Relaxed structures: Fd-3m Si(111) on P63/mmc BN(0001)

3 cells of Si(111) on 7 of BN(0001), with [1-21] along [5-4-10]; the film is strained by −0.5% and −0.5% in the plane and +0.3% along its normal. The learned potential PET-MAD placed the film on the substrate, for up to three pairs of terminations. DFT then relaxed up to 6 Å on each side of the interface, with the rest of the substrate held and the rest of the film rigid, and the same atoms of each slab alone.

The interface (B42H3N42Si48), relaxed in r2SCAN+rVV10:
135
Lattice="-1.2511 6.5011 0 -5.0046 -4.3341 0 0 0 57.6" pbc="T T F"
B -4.988 -2.889 6.667
N -4.988 -1.444 6.667
N -2.486 -1.444 6.667
B -3.737 -0.722 6.667
B -1.234 -0.722 6.667
N -3.737 0.723 6.667
N -1.235 0.723 6.667
B -4.988 1.445 6.667
B -2.486 1.445 6.667
N -4.988 2.89 6.667
N -2.486 2.89 6.667
B -3.737 3.612 6.667
B -1.234 3.612 6.667
N -1.235 5.057 6.667
N -5.014 -2.898 9.99
B -5.014 -1.454 9.99
B -2.512 -1.454 9.99
N -3.763 -0.732 9.99
N -1.261 -0.731 9.99
B -3.763 0.713 9.99
B -1.261 0.713 9.99
N -5.014 1.436 9.99
N -2.512 1.436 9.99
B -5.014 2.88 9.99
B -2.512 2.88 9.99
N -3.763 3.603 9.99
N -1.261 3.603 9.99
B -1.261 5.047 9.99
B -5.005 -2.889 13.359
N -5.005 -1.445 13.359
N -2.502 -1.445 13.359
B -3.753 -0.722 13.359
B -1.251 -0.722 13.359
N -3.753 0.722 13.359
N -1.251 0.722 13.359
B -5.005 1.445 13.359
B -2.502 1.445 13.359
N -5.005 2.889 13.359
N -2.502 2.889 13.359
B -3.753 3.612 13.359
B -1.251 3.612 13.359
N -1.251 5.056 13.359
N -5.005 -2.889 16.594
B -5.005 -1.445 16.594
B -2.502 -1.445 16.594
N -3.753 -0.722 16.594
N -1.251 -0.722 16.594
B -3.753 0.722 16.594
B -1.251 0.722 16.594
N -5.005 1.445 16.594
N -2.502 1.445 16.594
B -5.005 2.889 16.594
B -2.502 2.889 16.594
N -3.753 3.612 16.594
N -1.251 3.612 16.594
B -1.251 5.056 16.594
B -4.997 -2.898 19.912
N -4.997 -1.453 19.912
N -2.495 -1.453 19.909
B -3.746 -0.731 19.912
B -1.244 -0.731 19.912
N -3.746 0.714 19.913
N -1.244 0.714 19.913
B -4.997 1.437 19.912
B -2.495 1.436 19.912
N -4.997 2.881 19.912
N -2.495 2.881 19.912
B -3.746 3.604 19.912
B -1.244 3.603 19.912
N -1.244 5.048 19.913
N -4.997 -2.91 23.227
B -4.997 -1.465 23.215
B -2.495 -1.467 23.201
N -3.748 -0.743 23.187
N -1.243 -0.742 23.186
B -3.746 0.699 23.213
B -1.244 0.7 23.216
N -4.998 1.423 23.227
N -2.495 1.422 23.229
B -4.996 2.869 23.209
B -2.497 2.868 23.212
N -3.747 3.588 23.176
N -1.245 3.591 23.227
B -1.246 5.036 23.212
Si -2.488 -1.551 26.334
Si -1.234 2.061 27.043
Si -4.988 1.337 27.072
Si -4.445 -0.875 27.422
Si -0.919 -0.193 27.41
Si -3.342 2.913 27.41
Si -4.568 -0.83 29.802
Si -0.804 -0.107 29.795
Si -3.312 2.773 29.795
Si -4.146 -3 30.586
Si -2.893 0.613 30.586
Si -1.645 4.224 30.586
Si -4.147 -2.999 32.943
Si -2.896 0.613 32.943
Si -1.645 4.225 32.943
Si -2.479 -1.554 33.735
Si -4.981 1.336 33.735
Si -1.227 2.058 33.735
Si -2.479 -1.554 36.088
Si -4.981 1.335 36.088
Si -1.228 2.058 36.088
Si -4.564 -0.831 36.88
Si -0.81 -0.109 36.88
Si -3.313 2.78 36.88
Si -4.564 -0.832 39.233
Si -0.81 -0.109 39.233
Si -3.313 2.78 39.233
Si -4.147 -2.999 40.025
Si -2.896 0.613 40.025
Si -1.645 4.225 40.025
Si -4.147 -2.999 42.377
Si -2.896 0.613 42.377
Si -1.645 4.225 42.377
Si -2.479 -1.554 43.169
Si -4.981 1.336 43.169
Si -1.227 2.058 43.169
Si -2.486 -1.563 45.516
Si -4.988 1.327 45.516
Si -1.235 2.049 45.516
Si -4.571 -0.841 46.302
Si -0.817 -0.119 46.302
Si -3.32 2.771 46.302
Si -4.573 -0.841 48.651
Si -0.82 -0.118 48.651
Si -3.322 2.771 48.651
Si -4.158 -3.008 49.414
Si -2.906 0.603 49.414
Si -1.655 4.215 49.414
H -4.16 -3.011 50.907
H -2.909 0.6 50.907
H -1.657 4.212 50.907

The strained slab of Fd-3m Si(111) alone (H3Si48), relaxed in r2SCAN+rVV10:
51
Lattice="-1.2511 6.5011 0 -5.0046 -4.3341 0 0 0 38.4" pbc="T T F"
Si -2.483 -1.56 7.17
Si -4.985 1.33 7.161
Si -1.232 2.052 7.17
Si -4.568 -0.836 7.786
Si -0.813 -0.116 7.786
Si -3.317 2.773 7.786
Si -4.568 -0.839 10.161
Si -0.815 -0.117 10.161
Si -3.317 2.773 10.161
Si -4.151 -3.006 10.941
Si -2.9 0.606 10.941
Si -1.649 4.217 10.941
Si -4.156 -3.008 13.303
Si -2.905 0.604 13.303
Si -1.653 4.215 13.303
Si -2.487 -1.563 14.095
Si -4.99 1.326 14.095
Si -1.236 2.049 14.095
Si -2.487 -1.563 16.447
Si -4.99 1.326 16.447
Si -1.236 2.049 16.447
Si -4.572 -0.841 17.239
Si -0.819 -0.119 17.239
Si -3.321 2.771 17.239
Si -4.573 -0.841 19.592
Si -0.819 -0.119 19.592
Si -3.321 2.771 19.592
Si -4.155 -3.008 20.384
Si -2.904 0.604 20.384
Si -1.653 4.215 20.384
Si -4.156 -3.008 22.737
Si -2.905 0.604 22.737
Si -1.653 4.215 22.737
Si -2.487 -1.563 23.529
Si -4.99 1.326 23.529
Si -1.236 2.049 23.529
Si -2.495 -1.572 25.875
Si -4.997 1.317 25.875
Si -1.244 2.04 25.875
Si -4.58 -0.85 26.662
Si -0.826 -0.128 26.662
Si -3.328 2.761 26.662
Si -4.582 -0.85 29.01
Si -0.828 -0.128 29.01
Si -3.331 2.762 29.01
Si -4.166 -3.018 29.773
Si -2.915 0.594 29.773
Si -1.664 4.206 29.773
H -4.168 -3.021 31.267
H -2.917 0.591 31.267
H -1.666 4.202 31.267
